Relaxed surfaces of MgZnO2 (Pna21)

Miller indices refer to the conventional cell with roughly a = 5.7 Å, b = 6.5 Å, c = 5.1 Å. A slab's termination, or an adsorbate's site, needn't be the most stable one. Unless it was free, the lattice is the bulk crystal's, which may come from another functional.

A (100) slab (8 Mg, 16 O and 8 Zn atoms), relaxed in r2SCAN:
32
Lattice="5.1538 0 0 0 6.4945 0 0 0 23.7603" pbc="T T F"
O 4.539 2.45 7.211
O 4.55 5.673 7.241
Mg 2.671 2.419 7.332
Zn 2.731 5.675 7.553
Zn 5.121 0.83 8.026
O 1.966 0.825 8.137
O 1.96 4.025 8.121
Mg 5.15 4.047 8.068
Mg 2.564 0.831 10.036
O 4.53 0.81 10.003
O 4.553 4.067 9.985
Zn 2.582 4.051 10.06
Zn 5.128 2.434 10.914
O 1.958 5.695 10.935
Mg 5.135 5.688 10.918
O 1.966 2.435 10.965
Mg 2.558 2.441 12.843
O 4.535 2.447 12.825
Zn 2.551 5.682 12.846
O 4.543 5.682 12.795
Zn 0.005 0.804 13.7
Mg 5.141 4.078 13.724
O 1.976 0.82 13.775
O 1.953 4.058 13.757
O 4.537 0.778 15.639
O 4.543 4.073 15.623
Mg 2.573 0.799 15.692
Zn 2.544 4.077 15.734
Zn 0.155 2.428 16.208
Mg 0.094 5.667 16.429
O 1.973 2.426 16.519
O 1.962 5.697 16.55

A (110) slab (12 Mg, 24 O and 12 Zn atoms), relaxed in r2SCAN with the first 16 atoms held:
48
Lattice="5.1538 0 0 0 8.6042 0 0 0 26.4043" pbc="T T F"
Zn 0.002 1.57 11.427
O 1.989 1.577 11.42
Zn 2.579 8.337 11.79
O 4.566 8.329 11.797
Zn 0.002 4.645 12.493
O 1.989 4.638 12.499
Mg 2.577 2.795 12.838
O 4.554 2.799 12.86
Mg 0.001 7.736 13.574
O 1.977 7.716 13.567
Mg 2.577 5.873 13.903
O 4.554 5.893 13.909
Mg 0.001 2.21 14.638
O 1.977 2.206 14.617
Zn 2.579 0.359 14.984
O 4.566 0.367 14.977
O 1.95 6.479 7.174
Zn 0.119 6.307 7.401
O 4.517 4.613 7.576
Zn 2.677 4.856 7.735
O 1.961 0.963 8.278
Zn 0.137 0.853 8.502
Mg 2.57 7.769 8.479
O 4.535 7.695 8.578
O 1.961 4.012 9.33
Mg 5.153 3.992 9.292
Mg 2.57 2.171 9.618
O 4.529 2.179 9.66
O 1.982 7.122 10.324
Mg 5.152 7.09 10.39
O 4.566 5.249 10.71
Zn 2.574 5.285 10.734
O 1.988 5.28 15.683
Zn 5.149 5.256 15.69
Zn 2.586 3.44 16.036
O 4.569 3.413 16.086
O 1.974 8.362 16.755
Zn 5.136 8.385 16.787
Mg 2.573 6.539 17.087
O 4.545 6.517 17.104
O 1.966 2.81 17.862
Mg 5.142 2.79 17.927
Mg 2.665 1.024 18.015
O 4.543 0.969 18.168
Mg 0.074 5.811 18.778
O 1.955 5.964 18.832
Zn 2.705 4.255 18.938
O 4.538 4.109 19.204

A (010) slab (8 Mg, 16 O and 8 Zn atoms), relaxed in r2SCAN:
32
Lattice="5.1538 0 0 0 5.644 0 0 0 25.707" pbc="T T F"
O 1.955 3.271 7.174
O 4.529 5.177 7.194
Mg 2.65 5.037 7.278
Zn 0.113 3.478 7.423
O 1.967 0.452 8.758
Mg 5.145 0.505 8.755
Zn 2.566 2.338 8.757
O 4.548 2.359 8.827
O 1.968 3.278 10.429
Mg 5.144 3.311 10.45
Zn 2.571 5.166 10.412
O 4.56 5.184 10.389
O 1.98 0.455 12.045
Zn 5.146 0.462 12.027
Mg 2.566 2.326 12.042
O 4.542 2.348 12.047
O 1.98 3.277 13.662
Zn 5.146 3.284 13.68
Mg 2.566 5.148 13.665
O 4.542 5.17 13.66
O 1.968 0.456 15.278
Mg 5.144 0.489 15.257
Zn 2.571 2.344 15.295
O 4.56 2.362 15.318
O 1.967 3.274 16.949
O 4.548 5.181 16.88
Mg 5.145 3.327 16.952
Zn 2.566 5.16 16.95
Zn 0.113 0.656 18.284
Mg 2.65 2.215 18.429
O 1.955 0.449 18.533
O 4.529 2.355 18.513

A (120) slab (16 Mg, 32 O and 16 Zn atoms), relaxed in r2SCAN:
64
Lattice="5.1538 0 0 0 13.0229 0 0 0 23.7257" pbc="T T F"
O 1.959 0.01 7.206
O 1.98 3.261 7.212
O 1.98 6.51 7.232
O 1.961 9.76 7.226
Mg 0.085 0.03 7.374
Mg 0.095 9.778 7.391
Zn 0.163 3.266 7.512
Zn 0.17 6.516 7.522
Zn 2.55 1.629 8.034
Mg 2.582 4.884 8.032
Mg 2.569 8.14 8.04
Zn 2.536 11.397 8.023
O 4.544 1.641 8.147
O 4.532 8.152 8.117
O 4.544 11.416 8.086
O 4.536 4.89 8.168
O 1.951 1.629 9.998
O 1.962 4.902 9.96
Zn 0.004 8.154 10.045
O 1.974 8.153 9.963
O 1.964 11.392 9.99
Zn 5.151 11.406 10.011
Mg 5.137 1.644 10.054
Mg 5.146 4.905 10.072
O 4.527 0.009 10.929
Zn 2.551 3.27 10.888
O 4.541 3.272 10.939
Zn 2.555 6.532 10.9
Mg 2.556 9.769 10.894
O 4.534 9.784 10.943
Mg 2.551 13.015 10.883
O 4.546 6.532 10.955
O 1.969 0.013 12.771
Zn 5.132 0.014 12.826
O 1.964 3.273 12.787
Zn 5.128 3.276 12.838
O 1.95 6.536 12.797
Mg 5.128 6.553 12.842
O 1.957 9.785 12.783
Mg 5.133 9.799 12.832
Mg 2.569 1.64 13.654
Mg 2.56 4.901 13.672
O 4.528 4.916 13.728
Zn 2.574 8.162 13.715
O 4.541 8.177 13.736
Zn 2.581 11.414 13.68
O 4.539 1.643 13.765
O 4.551 11.415 13.763
O 1.959 1.656 15.558
O 1.967 4.905 15.579
O 1.967 8.153 15.64
O 1.955 11.417 15.608
Mg 0.005 1.661 15.693
Zn 5.127 4.917 15.691
Zn 5.113 8.171 15.702
Mg 5.146 11.428 15.686
Zn 2.747 0.029 16.203
Zn 2.74 3.279 16.214
Mg 2.672 9.791 16.334
Mg 2.662 6.516 16.352
O 4.557 0.035 16.494
O 4.557 3.284 16.514
O 4.536 6.535 16.52
O 4.538 9.808 16.5

A (210) slab (16 Mg, 32 O and 16 Zn atoms), relaxed in r2SCAN with the first 24 atoms held:
64
Lattice="5.1538 0 0 0 14.1622 0 0 0 24.2724" pbc="T T F"
Mg 2.577 11.005 10.396
O 4.554 11.002 10.417
Zn 0.002 12.873 10.622
O 1.989 12.864 10.626
Zn 2.579 2.443 11.063
O 4.566 2.434 11.067
Zn 0.002 4.305 11.269
O 1.989 4.314 11.265
Zn 2.579 8.037 11.709
O 4.566 8.046 11.705
Mg 0.001 9.905 11.936
O 1.977 9.908 11.915
Mg 2.577 13.62 12.336
O 4.554 13.637 12.349
Mg 0.001 1.334 12.583
O 1.977 1.316 12.571
Mg 2.577 5.048 12.984
O 4.554 5.046 13.005
Zn 0.002 6.917 13.21
O 1.989 6.908 13.215
Zn 2.579 10.649 13.651
O 4.566 10.64 13.655
Zn 0.002 12.51 13.857
O 1.989 12.52 13.853
O 4.539 11.43 7.17
Mg 2.66 11.496 7.291
O 1.966 13.257 7.392
Mg 0.085 13.139 7.542
O 4.529 2.763 7.849
Mg 2.646 2.881 7.938
O 1.952 4.631 8.069
Zn 0.11 4.438 8.268
O 4.542 8.41 8.523
Zn 5.12 10.237 8.576
O 1.973 10.277 8.636
Zn 2.706 8.516 8.753
Zn 2.566 13.991 9.087
O 4.554 14.004 9.12
O 1.968 1.696 9.318
Mg 5.149 1.681 9.338
Mg 2.57 5.418 9.713
O 4.537 5.439 9.765
O 1.959 7.266 9.987
Mg 5.151 7.295 9.96
Zn 2.561 2.076 14.337
O 4.54 2.079 14.281
O 1.96 3.949 14.497
Mg 5.149 3.915 14.544
O 4.532 7.672 14.938
Mg 2.567 7.676 14.959
O 1.95 9.512 15.139
Mg 5.141 9.516 15.202
Zn 0.123 0.847 15.532
Mg 2.556 13.301 15.639
O 4.531 13.252 15.647
O 1.957 0.96 15.765
Zn 2.678 4.882 16.048
O 4.519 4.66 16.213
Zn 0.098 6.381 16.199
O 1.94 6.56 16.413
Zn 2.681 10.489 16.65
O 4.52 10.289 16.846
Mg 0.065 12.028 17.007
O 1.939 12.148 17.068

A (320) slab (28 Mg, 56 O and 28 Zn atoms), relaxed in r2SCAN with the first 64 atoms held:
112
Lattice="5.1538 0 0 0 22.5172 0 0 0 25.7442" pbc="T T F"
Zn 2.579 3.319 10.434
O 4.566 3.327 10.429
Mg 0.001 5.201 10.444
O 1.977 5.201 10.423
Mg 2.577 8.937 10.415
O 4.554 8.956 10.425
Mg 0.001 10.829 10.445
O 1.977 10.811 10.435
Mg 2.577 14.565 10.416
O 4.554 14.565 10.437
Zn 0.002 16.447 10.426
O 1.989 16.439 10.431
Zn 2.579 20.205 10.435
O 4.566 20.197 10.44
Zn 0.002 22.078 10.425
O 1.989 22.087 10.42
Mg 2.577 0.497 12.044
O 1.989 8.019 12.048
Mg 2.577 17.386 12.043
O 4.554 0.497 12.065
Zn 0.002 2.379 12.054
O 1.989 2.371 12.059
Zn 2.579 6.137 12.063
O 4.566 6.128 12.067
Zn 0.002 8.01 12.053
Zn 2.579 11.768 12.062
O 4.566 11.776 12.057
Mg 0.001 13.65 12.072
O 1.977 13.65 12.051
O 4.554 17.405 12.053
Mg 0.001 19.278 12.073
O 1.977 19.259 12.062
Mg 2.577 3.317 13.671
O 4.554 3.336 13.681
Mg 0.001 5.21 13.701
O 1.977 5.191 13.69
Mg 2.577 8.946 13.671
O 4.554 8.945 13.693
Zn 0.002 10.828 13.682
O 1.989 10.819 13.687
Zn 2.579 14.586 13.691
O 4.566 14.577 13.695
Zn 0.002 16.459 13.681
O 1.989 16.467 13.676
Zn 2.579 20.217 13.69
O 4.566 20.225 13.685
Mg 0.001 22.099 13.7
O 1.977 22.099 13.679
Zn 2.579 0.518 15.318
O 4.566 0.509 15.323
Zn 0.002 2.39 15.309
O 1.989 2.399 15.304
Zn 2.579 6.148 15.318
O 4.566 6.157 15.312
Mg 0.001 8.03 15.328
O 1.977 8.031 15.307
Mg 2.577 11.766 15.299
O 4.554 11.785 15.309
O 1.977 13.64 15.318
Mg 0.001 13.659 15.328
Mg 2.577 17.395 15.299
O 4.554 17.394 15.321
Zn 0.002 19.277 15.31
O 1.989 19.268 15.315
O 4.536 20.19 7.217
O 1.965 22.071 7.221
Mg 2.664 20.329 7.275
Zn 0.134 21.876 7.445
Mg 2.57 0.578 8.742
O 1.97 19.251 8.747
O 4.546 0.555 8.785
O 1.982 2.407 8.847
O 4.542 6.086 8.832
O 1.962 13.649 8.828
Mg 5.151 19.202 8.764
Mg 2.658 6.213 8.909
O 1.972 7.97 8.86
O 4.538 11.751 8.852
O 4.562 17.38 8.859
Mg 0.103 2.336 8.954
Zn 0.128 7.798 9.047
Zn 2.694 11.938 9.027
Zn 0.118 13.463 9.004
Zn 2.726 17.517 9.052
Zn 0.145 10.692 16.684
Zn 2.728 14.718 16.706
Mg 2.57 3.352 16.932
O 1.978 5.204 16.943
O 1.983 10.834 16.87
O 4.557 14.588 16.883
Mg 2.57 20.257 16.95
O 4.535 20.25 16.93
O 1.954 22.105 16.949
O 4.544 3.338 16.95
Zn 5.145 5.22 16.972
Zn 2.548 9.008 17.043
O 4.556 8.959 16.992
Mg 5.15 16.397 17.015
O 1.964 16.463 16.957
Mg 5.142 22.116 17
Zn 2.686 0.751 18.325
Zn 0.102 19.105 18.318
Mg 2.664 6.244 18.411
Zn 2.7 17.614 18.365
O 4.527 0.577 18.537
Mg 0.067 2.331 18.467
O 1.95 2.46 18.542
Mg 0.087 7.904 18.471
O 1.943 19.308 18.518
O 4.546 6.142 18.571
O 1.966 7.987 18.576
O 4.531 17.401 18.553

A (110) slab (24 Mg, 48 O and 24 Zn atoms), relaxed in r2SCAN:
96
Lattice="5.1538 0 0 0 17.2085 0 0 0 27.4768" pbc="T T F"
O 1.954 15.079 7.159
Zn 0.127 14.9 7.404
O 4.516 13.212 7.587
Zn 2.676 13.459 7.742
O 1.966 0.956 8.274
O 1.943 9.483 8.286
Zn 0.149 0.837 8.535
Zn 0.103 9.346 8.539
Mg 2.573 16.368 8.468
O 4.519 7.624 8.642
O 4.537 16.291 8.576
Mg 2.635 7.77 8.679
O 1.96 4.05 9.338
O 1.958 12.593 9.321
Mg 5.145 12.559 9.296
Mg 0.083 4 9.491
Mg 2.564 2.233 9.567
O 4.534 2.21 9.635
Mg 2.562 10.745 9.597
O 4.529 10.749 9.668
O 1.975 15.7 10.3
O 1.956 7.089 10.369
Mg 5.138 7.067 10.393
Mg 5.147 15.664 10.379
Zn 2.555 5.234 10.72
O 4.56 13.828 10.714
Zn 2.569 13.865 10.734
O 4.544 5.248 10.764
O 1.983 1.585 11.387
O 1.978 10.19 11.418
Zn 0.006 1.556 11.453
Zn 5.148 10.164 11.466
Zn 2.559 16.941 11.734
Zn 2.568 8.342 11.778
O 4.554 8.316 11.798
O 4.56 16.917 11.768
Zn 0 4.64 12.542
O 1.976 4.635 12.528
Zn 5.145 13.247 12.509
O 1.981 13.254 12.51
Mg 2.567 2.791 12.817
Mg 2.569 11.406 12.83
O 4.545 2.783 12.859
O 4.544 11.405 12.877
O 1.973 16.325 13.539
O 1.964 7.715 13.551
Mg 5.145 7.73 13.572
Mg 5.145 16.332 13.561
Mg 2.569 5.879 13.905
O 4.541 5.894 13.926
Mg 2.569 14.486 13.916
O 4.55 14.492 13.938
O 1.967 2.203 14.599
Mg 5.146 2.203 14.647
O 1.968 10.826 14.617
Mg 5.144 10.818 14.66
Zn 2.577 8.969 14.935
O 4.553 8.974 14.949
Zn 2.568 0.361 14.968
O 4.557 0.355 14.967
O 1.977 5.292 15.678
Zn 5.145 5.267 15.699
O 1.983 13.901 15.709
Zn 5.136 13.876 15.743
Zn 2.571 3.445 16.01
Zn 2.583 12.053 16.024
O 4.555 3.419 16.059
O 4.559 12.024 16.089
O 1.967 8.361 16.713
Zn 5.145 16.952 16.743
Zn 5.132 8.375 16.757
O 1.983 16.99 16.763
Mg 2.561 6.541 17.083
O 4.533 6.52 17.108
Mg 2.571 15.154 17.098
O 4.552 15.117 17.177
O 1.952 2.86 17.809
O 1.957 11.399 17.842
Mg 5.139 2.864 17.879
Mg 5.14 11.376 17.91
Mg 2.66 9.609 17.986
O 4.537 9.558 18.139
Mg 2.568 1.049 18.18
O 4.535 1.016 18.156
Mg 0.058 5.839 18.797
O 1.942 5.985 18.835
Zn 2.68 4.263 18.938
Zn 2.726 12.772 18.942
O 1.96 14.527 18.901
Mg 5.15 14.449 19.009
O 4.52 4.126 19.19
O 4.543 12.652 19.202
Zn 0.099 0.15 19.735
O 1.939 0.397 19.89
Zn 2.704 15.918 20.073
O 4.531 15.738 20.318

A (210) slab (32 Mg, 64 O and 32 Zn atoms), relaxed in r2SCAN:
128
Lattice="5.1538 0 0 0 28.3244 0 0 0 24.9198" pbc="T T F"
O 4.532 25.608 7.157
Mg 2.653 25.674 7.287
O 1.957 27.432 7.416
Mg 0.075 27.311 7.56
O 4.52 2.754 7.817
O 4.528 16.983 7.827
Mg 2.637 2.885 7.912
Mg 2.653 17.108 7.911
O 1.942 4.633 8.049
O 1.95 18.844 8.098
Zn 0.102 4.426 8.249
Zn 0.109 18.633 8.298
O 4.518 8.399 8.501
O 4.537 22.583 8.52
Zn 5.116 24.408 8.551
O 1.966 24.467 8.643
Zn 2.679 8.587 8.733
O 1.943 10.307 8.712
Zn 2.706 22.709 8.787
Zn 0.104 10.071 8.891
Zn 2.556 28.169 9.107
O 4.544 28.165 9.147
O 4.533 13.982 9.172
Mg 5.141 15.803 9.238
O 1.956 1.712 9.304
Mg 5.138 1.687 9.311
O 1.96 15.873 9.258
Zn 2.702 14.119 9.436
Mg 2.562 5.439 9.681
Mg 2.572 19.615 9.743
O 4.529 5.421 9.751
O 4.537 19.614 9.806
Mg 5.146 7.263 9.939
O 1.96 7.283 9.982
Mg 0.001 21.467 9.95
O 1.959 21.459 10.019
O 4.537 10.996 10.446
Mg 2.573 11.054 10.379
Mg 2.561 25.221 10.398
O 4.537 25.178 10.39
Zn 5.137 12.868 10.603
O 1.962 12.883 10.681
Zn 5.137 27.027 10.658
O 1.971 27.062 10.662
O 4.548 2.449 11.028
Zn 2.56 2.47 11.044
Zn 2.577 16.641 11.048
O 4.563 16.583 11.009
O 1.978 4.347 11.238
Zn 5.147 4.312 11.282
Zn 5.146 18.446 11.296
O 1.982 18.494 11.279
Zn 2.573 8.039 11.728
O 4.563 8.026 11.682
O 4.558 22.206 11.69
Zn 2.579 22.211 11.764
O 1.972 9.919 11.904
O 1.967 24.086 11.891
Mg 5.138 24.071 11.899
Mg 5.146 9.887 11.964
Mg 2.567 13.61 12.404
O 4.538 13.608 12.376
Mg 2.56 27.805 12.381
O 4.544 27.798 12.393
O 1.961 1.345 12.544
Mg 5.144 1.344 12.516
O 1.967 15.48 12.527
Mg 5.137 15.473 12.538
O 4.549 5.035 13.016
Mg 2.569 5.067 12.956
Mg 2.561 19.207 13.021
O 4.544 19.192 13.028
O 1.986 6.928 13.238
Zn 5.15 6.914 13.192
Zn 0.002 21.067 13.155
O 1.981 21.072 13.23
Zn 2.571 10.642 13.638
Zn 2.569 24.832 13.624
O 4.559 24.784 13.641
O 4.555 10.607 13.682
O 1.971 12.504 13.892
Zn 5.136 12.484 13.876
Zn 0 26.637 13.872
O 1.986 26.695 13.91
O 4.539 2.07 14.239
Zn 2.56 2.085 14.317
O 4.548 16.216 14.258
Zn 2.56 16.251 14.262
Mg 5.15 3.899 14.541
O 1.96 3.958 14.474
O 1.96 18.1 14.53
Mg 5.138 18.057 14.522
O 4.537 7.67 14.938
O 4.536 21.819 14.901
Mg 2.569 7.69 14.981
Mg 2.578 21.811 14.97
O 1.96 23.664 15.113
O 1.952 9.533 15.169
Mg 5.139 9.515 15.239
Mg 5.149 23.663 15.177
Zn 0.125 0.834 15.484
O 4.533 13.241 15.616
Mg 2.561 13.267 15.609
O 1.956 0.971 15.748
O 4.537 27.405 15.662
Mg 2.564 27.475 15.682
O 1.967 15.113 15.773
Zn 5.133 15.109 15.813
Zn 2.681 4.882 16.028
Zn 0.129 20.569 16.133
O 4.52 4.647 16.208
Zn 0.102 6.366 16.187
O 4.543 18.811 16.277
O 1.941 6.555 16.418
Zn 2.539 18.87 16.369
O 1.96 20.695 16.4
Zn 2.686 24.645 16.621
Zn 2.679 10.527 16.671
O 4.526 24.434 16.822
O 4.519 10.32 16.871
Mg 0.06 12.069 17.008
Mg 0.076 26.17 17.008
O 1.943 12.199 17.103
O 1.951 26.295 17.092
Mg 2.652 15.967 17.36
O 4.534 15.846 17.503
Mg 0.076 17.604 17.633
O 1.955 17.67 17.763
